Relaxed structures from a DFT study of one added water molecule (whole or as two hydroxyls) in amorphous In-Ga-Zn oxide (In:Ga:Zn = 3:1:1)

They can include metastable forms and reference structures, such as a clean host or a free molecule. Learned potentials proposed many of the starting structures, and made any amorphous part.

A periodic cell (Ga14H2In42O99Zn14), relaxed in r2SCAN:
171
Lattice="12.9117 0 0 0 12.9117 0 0 0 12.9117" pbc="T T T"
O 7.882 2.862 0.038
O 2.403 5.461 0.031
O 12.218 5.866 0.12
O 10.605 3.051 0.186
O 0.578 3.399 0.269
O 10.129 7.957 0.33
O 2.128 8.285 0.481
In 12.095 1.745 0.731
O 10.908 12.76 0.746
O 9.017 5.658 0.839
O 4.865 8.814 0.85
O 8.018 12.487 0.809
In 6.092 11.326 0.882
Zn 8.563 9.059 1.041
In 3.677 6.902 1.112
O 3.848 11.503 1.181
O 0.845 0.532 1.255
O 12.059 9.592 1.324
In 3.937 0.799 1.475
In 7.047 1.534 1.474
In 0.914 5.126 1.511
Ga 7.165 6.053 1.51
In 12.775 11.604 1.51
O 3.031 2.793 1.701
In 9.28 3.73 1.694
In 10.912 6.52 1.745
O 5.334 5.865 1.907
Zn 0.863 8.643 1.895
O 5.775 0.138 2.314
O 7.426 7.751 2.414
O 9.286 10.247 2.406
In 9.526 12.464 2.407
O 11.001 4.592 2.498
O 8.976 1.729 2.552
O 5.893 2.986 2.556
O 0.145 6.926 2.562
O 2.789 5.858 2.817
In 4.156 4.169 2.891
O 7.862 4.861 2.902
In 5.545 8.726 2.877
O 1.12 10.421 2.88
Zn 2.998 11.122 2.948
O 6.44 10.578 2.959
In 1.539 2.039 3.135
Zn 10.986 9.692 3.096
O 12.242 1.825 3.153
O 11.412 11.752 3.234
O 2.905 0.219 3.277
O 0.846 4.12 3.398
O 10.147 7.47 3.438
O 3.608 9.284 3.355
Ga 6.722 3.901 3.997
Zn 8.099 10.296 3.965
Zn 6.238 12.336 4.014
In 11.801 3.734 4.17
In 1.334 6.107 4.332
In 8.268 7.273 4.306
O 8.293 12.253 4.319
Zn 9.163 2.128 4.429
O 3.229 2.797 4.508
In 12.166 0.166 4.622
O 11.838 9.048 4.717
O 5.187 4.637 4.785
O 7.303 2.398 4.926
Ga 11.263 7.348 4.93
In 0.73 9.988 4.922
O 5.63 8.23 5.022
O 1.127 0.981 5.146
O 12.202 5.813 5.094
In 3.335 0.789 5.323
O 9.963 3.689 5.31
O 7.54 5.75 5.428
O 1.723 7.948 5.394
In 3.67 8.879 5.392
O 10.43 0.988 5.478
O 8.201 9.1 5.464
O 5.051 12.562 5.451
O 2.556 10.709 5.611
Zn 5.691 6.363 5.753
O 12.705 11.56 5.99
O 12.424 3.095 6.206
In 3.536 4.024 6.25
O 1.667 5.123 6.302
O 9.989 7.245 6.274
In 9.166 12.471 6.261
O 3.944 6.225 6.645
Ga 0.811 1.949 6.695
Ga 7.018 2.166 6.691
In 9.052 5.106 6.683
Zn 6.578 9.086 6.855
O 10.056 10.779 6.886
Zn 10.565 2.489 7
In 12.611 5.073 7.039
Ga 9.56 8.957 6.967
O 2.583 2.178 7.123
O 7.557 0.395 7.255
O 5.319 1.796 7.273
In 2.159 7.111 7.426
Ga 2.494 10.725 7.477
In 5.413 12.486 7.511
O 7.991 3.41 7.576
O 3.351 9.038 7.593
O 6.069 7.286 7.657
In 11.957 10.969 7.831
O 3.247 12.375 7.754
O 10.82 4.417 7.85
O 0.141 6.907 7.902
O 5.832 10.504 7.953
O 4.503 4.193 8.172
O 8.236 9.101 8.243
O 10.045 1.096 8.31
O 0.266 1.193 8.302
Ga 4.803 6.03 8.441
O 0.969 10.271 8.398
O 10.999 9.031 8.562
O 8.728 5.794 8.652
Ga 5.069 2.623 8.928
In 2.226 0.92 8.958
In 7.413 7.388 9.25
Zn 7.432 4.288 9.3
O 3.295 6.839 9.274
In 8.079 0.737 9.355
Zn 4.058 8.737 9.456
Ga 10.177 4.763 9.56
O 5.98 12.799 9.6
In 12.145 7.518 9.664
O 11.865 11.779 9.741
In 11.603 1.049 9.817
O 6.127 5.694 9.805
O 3.838 1.76 9.918
O 6.703 2.508 9.894
In 9.565 9.822 9.922
H 2.074 4.026 9.992
In 6.389 10.753 10.05
O 8.368 11.581 10.209
O 11.219 3.277 10.357
O 5.853 8.741 10.354
In 0.796 10.646 10.504
O 2.129 12.421 10.513
O 1.606 3.425 10.588
O 10.871 6.129 10.584
O 0.631 6.209 10.663
O 8.668 8.1 10.732
O 2.619 9.284 10.776
O 8.807 4.367 10.852
O 9.413 1.132 11.009
In 4.425 0.188 11.179
O 12.509 8.933 11.193
In 2.326 7.124 11.332
In 12.701 4.351 11.407
O 12.712 1.055 11.623
Zn 5.425 5.547 11.626
Ga 9.417 2.849 11.738
O 4.992 11.143 11.713
Zn 6.216 2.693 11.852
O 4.716 3.843 11.939
In 9.125 6.465 11.864
O 4.349 7.114 11.94
O 10.187 10.414 11.855
Ga 1.338 0.179 12.199
In 9.408 12.272 12.164
Ga 5.972 8.325 12.257
O 2.927 1.116 12.491
In 2.759 3.312 12.466
H 12.556 6.586 12.473
O 6.927 6.679 12.564
Ga 11.337 9.221 12.588
O 1.121 11.209 12.607
In 3.181 10.065 12.713
O 5.605 1.029 12.752
O 7.171 9.724 12.82

A periodic cell (Ga14H2In42O99Zn14), relaxed in HSE06:
171
Lattice="12.9117 0 0 0 12.9117 0 0 0 12.9117" pbc="T T T"
O 7.839 2.881 0.059
O 2.393 5.469 0.054
O 12.191 5.847 0.122
O 10.562 3.013 0.194
O 0.569 3.409 0.267
O 10.138 7.96 0.334
O 2.141 8.297 0.491
In 12.086 1.748 0.684
O 10.904 12.757 0.726
O 9.009 5.661 0.846
O 8.022 12.485 0.796
O 4.861 8.784 0.869
In 6.091 11.327 0.878
In 3.675 6.895 1.114
Zn 8.561 9.046 1.057
O 0.817 0.553 1.25
O 3.851 11.498 1.165
O 12.063 9.621 1.303
In 3.946 0.811 1.464
In 7.041 1.524 1.467
In 0.899 5.138 1.504
Ga 7.145 6.04 1.522
In 12.774 11.624 1.501
O 3.019 2.796 1.701
In 9.274 3.731 1.704
In 10.903 6.51 1.746
O 5.311 5.816 1.873
Zn 0.854 8.653 1.886
O 5.774 0.123 2.289
O 7.395 7.728 2.449
O 9.292 10.252 2.406
In 9.527 12.47 2.383
O 8.96 1.723 2.55
O 10.971 4.595 2.52
O 0.139 6.925 2.545
O 5.836 2.924 2.562
O 2.793 5.871 2.832
In 4.139 4.176 2.886
O 7.82 4.803 2.877
In 5.534 8.745 2.891
O 1.106 10.442 2.885
Zn 2.987 11.134 2.925
O 6.431 10.58 2.957
In 1.515 2.05 3.108
Zn 11.007 9.724 3.075
O 2.905 0.249 3.248
O 12.239 1.837 3.177
O 11.409 11.788 3.219
O 0.83 4.133 3.375
O 10.141 7.457 3.436
O 3.613 9.315 3.372
Zn 8.094 10.303 3.948
Ga 6.689 3.836 3.966
Zn 6.222 12.342 4.005
In 11.805 3.741 4.173
In 1.331 6.105 4.325
In 8.279 7.305 4.323
O 8.287 12.253 4.3
Zn 9.173 2.123 4.432
O 3.207 2.841 4.49
In 12.16 0.179 4.628
O 11.868 9.042 4.669
O 5.202 4.623 4.778
O 7.311 2.382 4.929
Ga 11.267 7.36 4.915
In 0.723 10.012 4.924
O 5.598 8.229 5.03
O 1.129 0.979 5.128
O 12.21 5.828 5.092
In 3.351 0.848 5.264
O 9.979 3.681 5.317
O 7.572 5.795 5.44
O 1.727 7.929 5.398
In 3.646 8.874 5.389
O 5.033 12.601 5.446
O 10.42 0.967 5.497
O 8.195 9.118 5.462
O 2.534 10.682 5.645
Zn 5.7 6.354 5.75
O 12.669 11.557 5.989
O 12.447 3.103 6.211
In 3.539 4.033 6.245
In 9.153 12.435 6.218
O 1.666 5.118 6.292
O 10.014 7.279 6.271
Ga 0.843 1.957 6.675
Ga 7.046 2.151 6.696
In 9.05 5.1 6.688
O 3.952 6.189 6.654
Zn 6.567 9.066 6.863
O 10.053 10.782 6.902
Zn 10.576 2.498 7.008
In 12.612 5.085 7.027
Ga 9.558 8.965 6.973
O 2.631 2.128 7.068
O 7.601 0.388 7.257
O 5.359 1.775 7.283
In 2.173 7.088 7.422
Ga 2.498 10.683 7.505
In 5.413 12.488 7.503
O 7.995 3.414 7.565
O 3.353 9.004 7.601
O 6.055 7.273 7.674
O 10.825 4.451 7.839
In 11.954 10.972 7.847
O 3.286 12.296 7.828
O 0.175 6.874 7.948
O 5.866 10.523 7.935
O 4.499 4.167 8.167
O 8.238 9.064 8.247
O 0.325 1.236 8.301
O 10.073 1.158 8.37
Ga 4.798 6.003 8.447
O 0.96 10.264 8.411
O 10.991 9.051 8.591
O 8.726 5.779 8.655
In 2.259 0.869 8.927
Ga 5.08 2.604 8.923
In 7.406 7.358 9.247
Zn 7.454 4.276 9.305
O 3.29 6.812 9.277
In 8.098 0.721 9.354
Zn 4.053 8.698 9.479
Ga 10.213 4.766 9.568
O 5.994 12.8 9.592
In 12.151 7.539 9.671
O 11.927 11.833 9.721
In 11.657 1.093 9.8
O 6.125 5.676 9.805
O 3.843 1.731 9.896
O 6.705 2.506 9.894
In 9.52 9.781 9.933
H 2.15 4.047 10.018
In 6.373 10.76 10.031
O 8.36 11.559 10.202
O 11.308 3.322 10.327
O 5.85 8.755 10.367
In 0.796 10.665 10.508
O 2.134 12.425 10.522
O 1.662 3.477 10.618
O 10.845 6.179 10.565
O 0.612 6.256 10.726
O 8.621 8.078 10.748
O 2.618 9.285 10.793
O 8.844 4.349 10.851
O 9.364 1.132 11.034
In 4.426 0.185 11.178
O 12.506 8.963 11.185
In 12.753 4.362 11.398
In 2.32 7.141 11.354
O 12.725 1.069 11.614
Zn 5.417 5.554 11.628
O 5.001 11.154 11.709
Zn 6.186 2.687 11.843
Ga 9.345 2.829 11.775
O 10.18 10.411 11.832
O 4.702 3.851 11.944
In 9.131 6.463 11.874
O 4.336 7.119 11.94
Ga 1.347 0.189 12.193
In 9.406 12.263 12.152
Ga 5.974 8.321 12.268
O 2.932 1.121 12.495
In 2.766 3.322 12.489
H 12.528 6.552 12.46
O 6.919 6.676 12.582
Ga 11.334 9.23 12.579
O 1.123 11.229 12.609
O 5.596 1.028 12.749
In 3.184 10.063 12.713
O 7.155 9.715 12.859

A periodic cell (Ga14H2In42O99Zn14), relaxed in r2SCAN:
171
Lattice="12.9117 0 0 0 12.9117 0 0 0 12.9117" pbc="T T T"
O 7.94 2.801 0.008
O 2.465 5.427 0.003
O 10.69 3.101 0.136
O 0.668 3.379 0.051
O 12.299 5.947 0.251
O 10.091 7.909 0.293
O 2.145 8.237 0.46
In 12.134 1.703 0.652
O 10.925 12.738 0.693
O 9.006 5.592 0.804
O 4.895 8.792 0.823
O 8.035 12.43 0.768
In 6.105 11.266 0.85
Zn 8.577 9.019 1.012
In 3.714 6.886 1.101
O 3.85 11.461 1.143
O 0.853 0.482 1.195
O 12.069 9.521 1.276
In 7.067 1.48 1.437
In 3.953 0.741 1.452
In 0.918 5.171 1.462
Ga 7.186 6.008 1.493
In 12.773 11.542 1.46
O 3.065 2.738 1.711
In 9.286 3.675 1.673
In 10.926 6.453 1.702
O 5.357 5.82 1.877
Zn 0.866 8.583 1.874
O 5.794 0.083 2.27
O 7.458 7.703 2.398
O 9.31 10.203 2.373
In 9.549 12.412 2.366
O 8.992 1.674 2.519
O 5.913 2.937 2.529
O 10.921 4.554 2.571
O 0.189 6.94 2.681
O 2.816 5.814 2.777
O 1.129 10.382 2.841
In 4.184 4.14 2.882
O 7.87 4.815 2.883
In 5.583 8.679 2.86
O 6.462 10.536 2.926
Zn 3.004 11.065 2.913
O 12.259 1.785 3.111
In 1.543 2.01 3.124
Zn 11.003 9.598 3.067
O 2.914 0.17 3.237
O 11.427 11.693 3.184
O 0.843 4.082 3.296
O 3.635 9.228 3.309
O 10.21 7.436 3.398
Zn 8.124 10.252 3.927
Ga 6.749 3.845 3.976
Zn 6.265 12.296 3.976
In 11.828 3.708 4.18
In 1.351 6.061 4.31
In 8.339 7.224 4.286
O 8.308 12.211 4.286
Zn 9.186 2.071 4.401
O 3.248 2.756 4.468
In 12.18 0.113 4.569
O 11.838 9.002 4.734
O 5.22 4.59 4.774
O 7.322 2.345 4.91
Ga 11.338 7.263 4.899
In 0.745 9.93 4.883
O 5.658 8.196 5
O 1.145 0.921 5.096
O 12.238 5.719 5.159
In 3.354 0.743 5.273
O 9.977 3.607 5.318
In 3.696 8.831 5.349
O 10.45 0.921 5.447
O 7.577 5.711 5.408
O 1.754 7.922 5.374
O 8.228 9.066 5.426
O 5.086 12.55 5.414
O 2.582 10.66 5.568
Zn 5.74 6.332 5.743
O 12.729 11.513 5.944
O 12.455 3.015 6.186
In 3.574 3.979 6.199
O 1.743 5.08 6.185
O 9.995 7.197 6.199
In 9.174 12.419 6.227
O 3.985 6.195 6.624
Ga 0.826 1.856 6.668
Ga 7.04 2.147 6.682
In 9.113 5.077 6.651
Zn 6.612 9.053 6.822
Ga 9.596 8.908 6.916
O 10.072 10.742 6.878
Zn 10.588 2.45 6.971
O 2.609 2.075 7.068
In 12.771 4.925 7.146
O 7.585 0.373 7.241
O 5.338 1.782 7.27
In 2.185 7.085 7.378
Ga 2.533 10.648 7.433
In 5.463 12.46 7.467
O 7.998 3.4 7.563
O 6.081 7.259 7.635
O 3.403 8.988 7.57
O 3.317 12.276 7.724
O 10.858 4.384 7.832
In 11.99 10.917 7.783
O 0.172 6.888 7.86
O 5.906 10.493 7.914
O 4.398 4.157 8.187
O 8.274 9.05 8.198
O 0.29 1.052 8.255
O 10.062 1.078 8.3
Ga 4.791 5.999 8.414
O 1.004 10.238 8.363
O 11.028 8.967 8.52
O 8.752 5.769 8.623
H 2.048 4.065 8.707
In 2.256 0.763 8.872
Ga 5.027 2.595 8.922
O 1.109 4.195 8.912
In 7.425 7.356 9.21
In 8.092 0.707 9.345
Zn 7.427 4.257 9.271
O 3.279 6.797 9.258
Ga 10.154 4.716 9.51
Zn 4.053 8.665 9.462
H 1.049 5.048 9.623
In 12.164 7.439 9.616
O 5.974 12.786 9.578
O 11.88 11.709 9.703
In 11.62 0.989 9.776
O 6.12 5.656 9.765
O 3.74 1.774 9.904
O 6.672 2.485 9.874
In 9.594 9.78 9.87
In 6.391 10.727 10.021
O 8.38 11.535 10.184
O 5.864 8.711 10.323
O 11.152 3.238 10.386
O 0.707 5.954 10.54
In 0.799 10.578 10.471
O 2.178 12.347 10.496
O 10.9 6.047 10.594
O 8.698 8.051 10.679
O 8.786 4.346 10.833
O 2.607 9.218 10.76
O 9.422 1.075 11.001
In 4.429 0.181 11.147
O 12.569 8.815 11.144
In 2.269 7.074 11.358
O 12.752 1.004 11.551
Zn 5.397 5.532 11.58
Ga 9.476 2.817 11.679
In 12.309 4.542 11.653
O 5.001 11.124 11.682
Zn 6.255 2.681 11.835
In 9.087 6.433 11.845
O 10.274 10.347 11.792
O 4.714 3.806 11.885
O 4.34 7.102 11.907
In 9.43 12.185 12.127
Ga 1.363 0.122 12.161
Ga 5.982 8.293 12.223
O 2.929 1.108 12.461
O 6.92 6.644 12.534
Ga 11.371 9.083 12.539
In 2.823 3.297 12.574
O 1.127 11.154 12.567
O 5.604 1.027 12.723
In 3.189 10.021 12.678
O 7.194 9.686 12.776

A periodic cell (Ga14H2In42O99Zn14), relaxed in HSE06:
171
Lattice="12.9117 0 0 0 12.9117 0 0 0 12.9117" pbc="T T T"
O 7.923 2.809 0.012
O 0.665 3.391 0.008
O 2.448 5.434 0.024
O 10.659 3.061 0.16
O 12.26 5.91 0.274
O 10.096 7.909 0.3
O 2.155 8.244 0.466
In 12.133 1.701 0.57
O 10.922 12.731 0.672
O 8.994 5.593 0.82
O 4.886 8.754 0.843
In 6.106 11.268 0.848
O 8.043 12.423 0.755
Zn 8.574 9.005 1.033
In 3.711 6.872 1.099
O 3.855 11.463 1.125
O 0.818 0.506 1.182
O 12.072 9.55 1.258
In 3.97 0.764 1.445
In 7.071 1.467 1.415
In 0.903 5.18 1.456
Ga 7.162 5.985 1.507
In 12.768 11.564 1.453
O 3.042 2.743 1.71
In 9.276 3.663 1.676
In 10.899 6.432 1.714
O 5.331 5.751 1.825
Zn 0.859 8.597 1.866
O 5.801 0.068 2.242
In 9.553 12.418 2.346
O 7.42 7.672 2.434
O 9.314 10.208 2.378
O 8.977 1.66 2.522
O 5.843 2.855 2.528
O 10.876 4.553 2.607
O 0.196 6.941 2.665
O 2.827 5.83 2.795
O 1.115 10.405 2.845
In 4.162 4.144 2.875
O 7.817 4.735 2.853
In 5.572 8.703 2.872
O 6.458 10.54 2.924
Zn 2.992 11.089 2.887
Zn 11.023 9.626 3.048
In 1.521 2.02 3.114
O 2.916 0.205 3.21
O 12.271 1.793 3.175
O 11.425 11.731 3.173
O 0.828 4.098 3.271
O 3.644 9.275 3.326
O 10.199 7.429 3.399
Ga 6.705 3.759 3.937
Zn 8.12 10.265 3.92
Zn 6.255 12.31 3.969
In 11.833 3.714 4.185
In 1.348 6.073 4.297
In 8.345 7.264 4.306
O 8.304 12.211 4.28
Zn 9.199 2.064 4.409
O 3.219 2.789 4.459
In 12.177 0.12 4.588
O 11.869 8.998 4.688
O 5.231 4.566 4.76
O 7.331 2.321 4.917
Ga 11.337 7.276 4.887
In 0.745 9.951 4.884
O 5.625 8.196 5.003
O 1.155 0.905 5.103
O 12.242 5.736 5.148
In 3.364 0.789 5.231
O 9.994 3.598 5.336
In 3.68 8.847 5.346
O 7.608 5.76 5.418
O 1.765 7.918 5.372
O 8.218 9.085 5.432
O 5.071 12.585 5.413
O 10.443 0.901 5.473
O 2.56 10.651 5.6
Zn 5.747 6.322 5.73
O 12.694 11.5 5.949
O 12.484 3.031 6.196
In 3.57 3.993 6.191
O 1.741 5.092 6.17
O 10.015 7.229 6.2
In 9.164 12.389 6.201
O 3.997 6.158 6.625
Ga 0.857 1.866 6.658
Ga 7.065 2.135 6.69
In 9.111 5.07 6.651
Zn 6.598 9.038 6.835
Ga 9.586 8.912 6.927
O 10.066 10.74 6.895
O 2.647 2.047 7.037
Zn 10.605 2.459 6.982
In 12.769 4.952 7.125
O 7.623 0.368 7.251
O 5.373 1.766 7.282
In 2.203 7.075 7.367
Ga 2.534 10.624 7.459
In 5.461 12.466 7.466
O 8 3.408 7.552
O 6.071 7.25 7.648
O 3.407 8.97 7.57
O 10.873 4.413 7.835
In 11.986 10.899 7.798
O 3.346 12.222 7.792
O 0.201 6.883 7.878
O 5.933 10.513 7.904
O 4.383 4.134 8.185
O 8.272 9.02 8.21
O 0.337 1.099 8.264
O 10.086 1.127 8.35
Ga 4.788 5.976 8.414
O 1 10.23 8.378
O 8.753 5.759 8.618
O 11.02 8.977 8.551
H 2.109 4.091 8.712
In 2.28 0.737 8.862
Ga 5.034 2.582 8.919
O 1.169 4.216 8.902
O 3.282 6.784 9.246
In 7.416 7.33 9.209
Zn 7.442 4.248 9.274
In 8.104 0.691 9.351
Ga 10.169 4.735 9.516
Zn 4.051 8.637 9.479
H 1.103 5.021 9.573
In 12.184 7.456 9.621
O 5.992 12.786 9.577
O 11.931 11.739 9.686
In 11.659 0.995 9.755
O 6.117 5.64 9.76
O 3.755 1.741 9.888
O 6.673 2.487 9.871
In 9.554 9.739 9.884
In 6.38 10.733 10.007
O 8.374 11.514 10.183
O 5.864 8.723 10.338
O 11.168 3.271 10.411
In 0.804 10.591 10.477
O 2.183 12.349 10.502
O 0.712 5.997 10.559
O 10.902 6.078 10.587
O 8.665 8.019 10.689
O 8.802 4.356 10.839
O 2.608 9.221 10.778
O 9.389 1.076 11.017
O 12.564 8.837 11.143
In 4.438 0.179 11.15
In 2.266 7.089 11.375
O 12.768 0.999 11.527
In 12.337 4.586 11.624
Zn 5.385 5.533 11.578
Ga 9.468 2.819 11.683
O 5.016 11.135 11.682
Zn 6.236 2.688 11.83
O 10.259 10.343 11.775
O 4.683 3.806 11.872
In 9.085 6.425 11.863
O 4.326 7.101 11.904
In 9.429 12.181 12.114
Ga 1.378 0.123 12.155
Ga 5.982 8.284 12.235
O 2.934 1.112 12.466
O 6.912 6.636 12.549
Ga 11.362 9.093 12.534
In 2.812 3.304 12.586
O 1.131 11.169 12.571
O 5.597 1.034 12.72
In 3.193 10.019 12.682
O 7.175 9.67 12.819
